Relaxed structures from a DFT study of MoO2Cl adsorbed on Mo(110) precovered with 16.9 Si per nm²

They can include metastable forms and reference structures, such as a clean host or a free molecule. Learned potentials proposed many of the starting structures, and made any amorphous part.

A slab (ClMo65O2Si19), relaxed in rev-vdW-DF2 with the first 32 atoms held:
87
Lattice="10.9074 0 0 -3.6358 10.2836 0 0 0 25" pbc="T T F"
Mo 0 0 6
Mo 2.727 0 6
Mo 5.454 0 6
Mo 8.181 0 6
Mo -0.909 2.571 6
Mo 1.818 2.571 6
Mo 4.545 2.571 6
Mo 7.272 2.571 6
Mo -1.818 5.142 6
Mo 0.909 5.142 6
Mo 3.636 5.142 6
Mo 6.363 5.142 6
Mo -2.727 7.713 6
Mo 0 7.713 6
Mo 2.727 7.713 6
Mo 5.454 7.713 6
Mo 0.909 1.285 8.226
Mo 3.636 1.285 8.226
Mo 6.363 1.285 8.226
Mo 9.089 1.285 8.226
Mo 0 3.856 8.226
Mo 2.727 3.856 8.226
Mo 5.454 3.856 8.226
Mo 8.181 3.856 8.226
Mo -0.909 6.427 8.226
Mo 1.818 6.427 8.226
Mo 4.545 6.427 8.226
Mo 7.272 6.427 8.226
Mo -1.818 8.998 8.226
Mo 0.909 8.998 8.226
Mo 3.636 8.998 8.226
Mo 6.363 8.998 8.226
Mo 5.447 0 10.432
Mo 8.19 0.003 10.423
Mo -0.905 2.566 10.426
Mo 7.274 2.574 10.428
Mo -1.819 5.149 10.432
Mo 0.917 5.147 10.419
Mo 3.651 5.13 10.423
Mo 2.722 7.702 10.413
Mo 5.475 7.713 10.447
Mo 1.827 2.55 10.452
Mo 4.544 2.547 10.473
Mo 6.385 5.152 10.471
Mo -2.727 7.719 10.529
Mo -0.017 7.722 10.464
Mo -3.62 10.273 10.487
Mo -0.913 10.281 10.534
Mo 6.39 1.237 12.634
Mo 0.05 3.859 12.592
Mo 2.733 3.857 12.632
Mo 8.229 3.858 12.65
Mo 4.539 6.419 12.632
Mo 3.635 8.931 12.568
Mo 0.894 1.288 12.677
Mo 9.081 1.294 12.666
Mo 5.463 3.849 12.684
Mo -0.894 6.401 12.668
Mo 1.823 6.414 12.655
Mo 0.944 8.995 12.671
Mo 6.349 9.01 12.683
Mo 3.663 1.274 12.785
Mo 7.285 6.419 12.761
Mo -1.763 8.959 12.876
Si 6.966 2.78 14.537
Si 7.785 0.066 14.591
Si 9.74 2.998 14.648
Si 1.356 3.069 14.739
Si 8.784 5.285 14.743
Si -0.191 7.853 14.74
Si 4.805 7.971 14.745
Si 5.294 0.245 14.751
Si 10.393 0.391 14.825
Si 4.015 3.284 14.772
Si 5.527 5.412 14.764
Si 0.372 5.469 14.826
Si 2.983 5.601 14.787
Si 2.247 8.129 14.828
Si 2.086 0.665 14.858
Si 7.327 8.121 14.862
O 7.286 2.63 16.134
Si -1.799 8.99 16.158
Si 3.897 1.462 16.287
Si 7.17 6.168 16.307
Mo 8.977 1.544 16.601
O -0.706 1.996 17.675
Cl 7.628 0.102 17.887

A slab (ClMo65O2Si19), relaxed in rev-vdW-DF2 with the first 32 atoms held:
87
Lattice="10.9074 0 0 -3.6358 10.2836 0 0 0 25" pbc="T T F"
Mo 0 0 6
Mo 2.727 0 6
Mo 5.454 0 6
Mo 8.181 0 6
Mo -0.909 2.571 6
Mo 1.818 2.571 6
Mo 4.545 2.571 6
Mo 7.272 2.571 6
Mo -1.818 5.142 6
Mo 0.909 5.142 6
Mo 3.636 5.142 6
Mo 6.363 5.142 6
Mo -2.727 7.713 6
Mo 0 7.713 6
Mo 2.727 7.713 6
Mo 5.454 7.713 6
Mo 0.909 1.285 8.226
Mo 3.636 1.285 8.226
Mo 6.363 1.285 8.226
Mo 9.089 1.285 8.226
Mo 0 3.856 8.226
Mo 2.727 3.856 8.226
Mo 5.454 3.856 8.226
Mo 8.181 3.856 8.226
Mo -0.909 6.427 8.226
Mo 1.818 6.427 8.226
Mo 4.545 6.427 8.226
Mo 7.272 6.427 8.226
Mo -1.818 8.998 8.226
Mo 0.909 8.998 8.226
Mo 3.636 8.998 8.226
Mo 6.363 8.998 8.226
Mo 5.449 -0.001 10.435
Mo -0.904 2.567 10.429
Mo 1.836 2.57 10.437
Mo 7.273 2.57 10.436
Mo -1.819 5.146 10.435
Mo 0.908 5.134 10.449
Mo 2.734 7.716 10.449
Mo 5.461 7.696 10.437
Mo -3.63 10.279 10.436
Mo 4.55 10.28 10.429
Mo 4.548 2.556 10.464
Mo 3.631 5.145 10.464
Mo 6.378 5.144 10.464
Mo -2.708 7.714 10.501
Mo 0.01 7.706 10.455
Mo -0.904 10.265 10.501
Mo 0.918 1.301 12.58
Mo 6.406 1.262 12.634
Mo 8.217 3.824 12.635
Mo 6.351 8.985 12.58
Mo 3.667 1.275 12.743
Mo 9.099 1.279 12.704
Mo 0.008 3.841 12.653
Mo 2.705 3.836 12.678
Mo 5.429 3.874 12.683
Mo -0.868 6.42 12.659
Mo 1.853 6.402 12.71
Mo 7.292 6.401 12.743
Mo 4.557 6.454 12.678
Mo 0.929 8.962 12.659
Mo 3.653 8.996 12.653
Mo -1.81 8.993 12.819
Si 5.257 0.127 14.646
Si 10.639 0.19 14.587
Si 6.784 2.916 14.584
Si 8.905 5.283 14.647
Si -0.226 7.872 14.745
Si 2.162 0.755 14.789
Si 3.942 3.009 14.794
Si 3.22 5.436 14.782
Si 0.527 5.469 14.824
Si 5.749 5.564 14.794
Si 2.291 7.963 14.824
Si 7.278 7.992 14.79
Si 7.777 0.526 14.877
Si 9.369 2.774 14.877
Si 0.987 2.929 14.858
Si 4.838 8.379 14.859
Si -1.928 9.074 16.103
Si 4.355 1.343 16.574
Si 7.457 5.727 16.574
Mo 7.62 2.323 16.884
O 5.874 1.768 17.25
O 7.562 4.154 17.249
Cl 9.328 1.116 17.84

A slab (ClMo65O2Si19, net moment 0.7 μB), relaxed in rev-vdW-DF2 with the first 32 atoms held:
87
Lattice="10.9074 0 0 -3.6358 10.2836 0 0 0 25" pbc="T T F"
Mo 0 0 6
Mo 2.727 0 6
Mo 5.454 0 6
Mo 8.181 0 6
Mo -0.909 2.571 6
Mo 1.818 2.571 6
Mo 4.545 2.571 6
Mo 7.272 2.571 6
Mo -1.818 5.142 6
Mo 0.909 5.142 6
Mo 3.636 5.142 6
Mo 6.363 5.142 6
Mo -2.727 7.713 6
Mo 0 7.713 6
Mo 2.727 7.713 6
Mo 5.454 7.713 6
Mo 0.909 1.285 8.226
Mo 3.636 1.285 8.226
Mo 6.363 1.285 8.226
Mo 9.089 1.285 8.226
Mo 0 3.856 8.226
Mo 2.727 3.856 8.226
Mo 5.454 3.856 8.226
Mo 8.181 3.856 8.226
Mo -0.909 6.427 8.226
Mo 1.818 6.427 8.226
Mo 4.545 6.427 8.226
Mo 7.272 6.427 8.226
Mo -1.818 8.998 8.226
Mo 0.909 8.998 8.226
Mo 3.636 8.998 8.226
Mo 6.363 8.998 8.226
Mo -1.802 5.141 10.436
Mo 0.914 5.141 10.432
Mo 3.654 5.134 10.417
Mo -0.005 7.712 10.446
Mo 2.726 7.706 10.427
Mo 5.46 7.716 10.434
Mo 1.809 10.269 10.434
Mo 2.72 0.008 10.509
Mo 8.183 0.019 10.463
Mo 10.901 0.003 10.466
Mo 4.55 2.542 10.468
Mo 1.816 2.559 10.452
Mo 7.277 2.582 10.454
Mo 9.986 2.569 10.481
Mo 6.386 5.135 10.45
Mo -2.719 7.734 10.462
Mo 2.768 3.879 12.618
Mo 1.864 6.423 12.646
Mo 7.295 6.455 12.625
Mo 3.633 8.921 12.613
Mo 6.349 1.229 12.668
Mo 0.874 1.256 12.716
Mo 3.624 1.293 12.743
Mo 0.074 3.842 12.659
Mo 5.461 3.825 12.677
Mo -0.863 6.411 12.656
Mo 4.564 6.396 12.651
Mo -1.789 8.945 12.71
Mo 0.916 9.001 12.684
Mo 6.327 9.011 12.674
Mo 9.058 1.312 12.756
Mo 8.25 3.906 12.76
Si 7.07 2.65 14.532
Si 1.698 2.752 14.641
Si 6.023 5.318 14.625
Si 4.068 10.24 14.678
Si 2.175 0.317 14.77
Si 5.159 0.343 14.766
Si 10.415 0.299 14.756
Si 4.054 3.535 14.841
Si 0.607 5.438 14.781
Si 8.611 5.759 14.782
Si -0.286 7.792 14.767
Si 4.926 7.802 14.761
Si 7.441 8.175 14.784
Si -1.125 3.724 14.852
Si 3.072 5.797 14.869
Si 2.147 8.232 14.869
O 7.29 2.488 16.146
O -0.98 2.814 16.211
Si 3.688 1.611 16.275
Mo 8.838 1.207 16.413
Si -1.786 8.863 16.386
Si 7.078 6.429 16.527
Cl 5.326 10.075 18.163

A slab (ClMo65O2Si19), relaxed in rev-vdW-DF2 with the first 32 atoms held:
87
Lattice="10.9074 0 0 -3.6358 10.2836 0 0 0 25" pbc="T T F"
Mo 0 0 6
Mo 2.727 0 6
Mo 5.454 0 6
Mo 8.181 0 6
Mo -0.909 2.571 6
Mo 1.818 2.571 6
Mo 4.545 2.571 6
Mo 7.272 2.571 6
Mo -1.818 5.142 6
Mo 0.909 5.142 6
Mo 3.636 5.142 6
Mo 6.363 5.142 6
Mo -2.727 7.713 6
Mo 0 7.713 6
Mo 2.727 7.713 6
Mo 5.454 7.713 6
Mo 0.909 1.285 8.226
Mo 3.636 1.285 8.226
Mo 6.363 1.285 8.226
Mo 9.089 1.285 8.226
Mo 0 3.856 8.226
Mo 2.727 3.856 8.226
Mo 5.454 3.856 8.226
Mo 8.181 3.856 8.226
Mo -0.909 6.427 8.226
Mo 1.818 6.427 8.226
Mo 4.545 6.427 8.226
Mo 7.272 6.427 8.226
Mo -1.818 8.998 8.226
Mo 0.909 8.998 8.226
Mo 3.636 8.998 8.226
Mo 6.363 8.998 8.226
Mo 5.452 0.004 10.43
Mo 0.901 5.15 10.445
Mo 3.629 5.143 10.433
Mo 0.01 7.704 10.447
Mo 2.739 7.719 10.422
Mo 5.483 7.713 10.435
Mo 4.574 10.278 10.433
Mo 2.736 0.016 10.468
Mo 1.807 2.568 10.461
Mo 4.521 2.573 10.47
Mo 7.277 2.579 10.454
Mo 9.995 2.565 10.455
Mo 6.366 5.128 10.454
Mo 9.089 5.126 10.47
Mo -2.719 7.706 10.476
Mo 7.272 10.274 10.468
Mo 6.344 1.275 12.598
Mo 4.555 6.412 12.611
Mo -1.765 9.024 12.64
Mo 0.96 8.988 12.646
Mo 3.676 8.996 12.593
Mo 0.902 1.265 12.665
Mo 9.066 1.278 12.686
Mo 5.419 3.843 12.681
Mo -0.016 3.873 12.659
Mo 2.687 3.859 12.662
Mo -0.889 6.449 12.726
Mo 1.853 6.436 12.669
Mo 7.261 6.374 12.662
Mo 3.639 1.27 12.759
Mo 8.14 3.829 12.756
Mo 6.358 8.953 12.779
Si -2.717 7.737 14.586
Si 5.179 0.176 14.682
Si 9.828 2.701 14.717
Si -1.849 5.233 14.682
Si -0.056 7.916 14.74
Si 2.493 8.044 14.726
Si 10.428 0.292 14.799
Si 1.993 0.359 14.826
Si 7.53 0.841 14.785
Si 1.341 2.938 14.774
Si 3.94 3.139 14.77
Si 0.748 5.396 14.763
Si 3.363 5.553 14.758
Si 5.752 6.83 14.808
Si 6.423 3.418 14.897
Si 4.81 8.98 15.013
O 7.24 2.178 15.881
Si 3.705 1.28 16.272
O 6.457 4.359 16.349
Mo 8.512 3.81 16.497
Si -1.601 8.749 16.455
Si 7.114 5.984 16.684
Cl -0.78 4.006 18.08

A slab (ClMo65O2Si19), relaxed in rev-vdW-DF2 with the first 32 atoms held:
87
Lattice="10.9074 0 0 -3.6358 10.2836 0 0 0 25" pbc="T T F"
Mo 0 0 6
Mo 2.727 0 6
Mo 5.454 0 6
Mo 8.181 0 6
Mo -0.909 2.571 6
Mo 1.818 2.571 6
Mo 4.545 2.571 6
Mo 7.272 2.571 6
Mo -1.818 5.142 6
Mo 0.909 5.142 6
Mo 3.636 5.142 6
Mo 6.363 5.142 6
Mo -2.727 7.713 6
Mo 0 7.713 6
Mo 2.727 7.713 6
Mo 5.454 7.713 6
Mo 0.909 1.285 8.226
Mo 3.636 1.285 8.226
Mo 6.363 1.285 8.226
Mo 9.089 1.285 8.226
Mo 0 3.856 8.226
Mo 2.727 3.856 8.226
Mo 5.454 3.856 8.226
Mo 8.181 3.856 8.226
Mo -0.909 6.427 8.226
Mo 1.818 6.427 8.226
Mo 4.545 6.427 8.226
Mo 7.272 6.427 8.226
Mo -1.818 8.998 8.226
Mo 0.909 8.998 8.226
Mo 3.636 8.998 8.226
Mo 6.363 8.998 8.226
Mo 1.824 2.573 10.428
Mo 9.986 2.566 10.447
Mo 0.915 5.144 10.436
Mo 3.643 5.123 10.431
Mo -1.82 5.161 10.439
Mo -0.002 7.721 10.45
Mo 2.724 7.705 10.428
Mo 1.82 10.275 10.44
Mo 0.004 0.004 10.461
Mo 8.177 0.001 10.456
Mo 4.563 2.557 10.451
Mo 7.265 2.554 10.452
Mo 6.388 5.153 10.476
Mo 5.47 7.709 10.459
Mo 8.17 7.722 10.525
Mo -0.92 10.274 10.463
Mo 0.918 1.335 12.631
Mo 3.634 1.264 12.641
Mo 0.041 3.888 12.607
Mo 8.208 3.852 12.643
Mo 4.525 6.394 12.612
Mo 0.932 8.966 12.641
Mo 3.675 8.963 12.639
Mo 9.074 1.285 12.703
Mo 2.767 3.839 12.671
Mo 5.507 3.854 12.68
Mo -0.912 6.434 12.665
Mo 1.824 6.392 12.668
Mo -1.784 9 12.745
Mo 6.368 9.037 12.693
Mo 6.348 1.228 12.757
Mo 7.271 6.408 12.83
Si 9.794 2.907 14.634
Si 5.113 7.846 14.649
Si 10.598 0.359 14.7
Si 7.299 2.594 14.672
Si 4.366 2.803 14.652
Si 8.766 5.231 14.732
Si 4.695 0.187 14.779
Si 1.372 3.355 14.822
Si 5.394 5.33 14.806
Si 2.952 5.458 14.843
Si 2.308 7.919 14.778
Si -0.265 8.069 14.783
Si 7.583 8.158 14.809
Si 2.074 0.95 14.862
Si 0.225 5.671 14.89
Si 3.385 10.135 14.851
Si 7.124 6.217 16.206
O 7.743 0.054 16.309
Si -1.867 9.284 16.32
Mo 8.972 1.571 16.537
Si 3.733 1.442 16.59
O 8.972 2.82 17.677
Cl 10.313 0.05 17.859
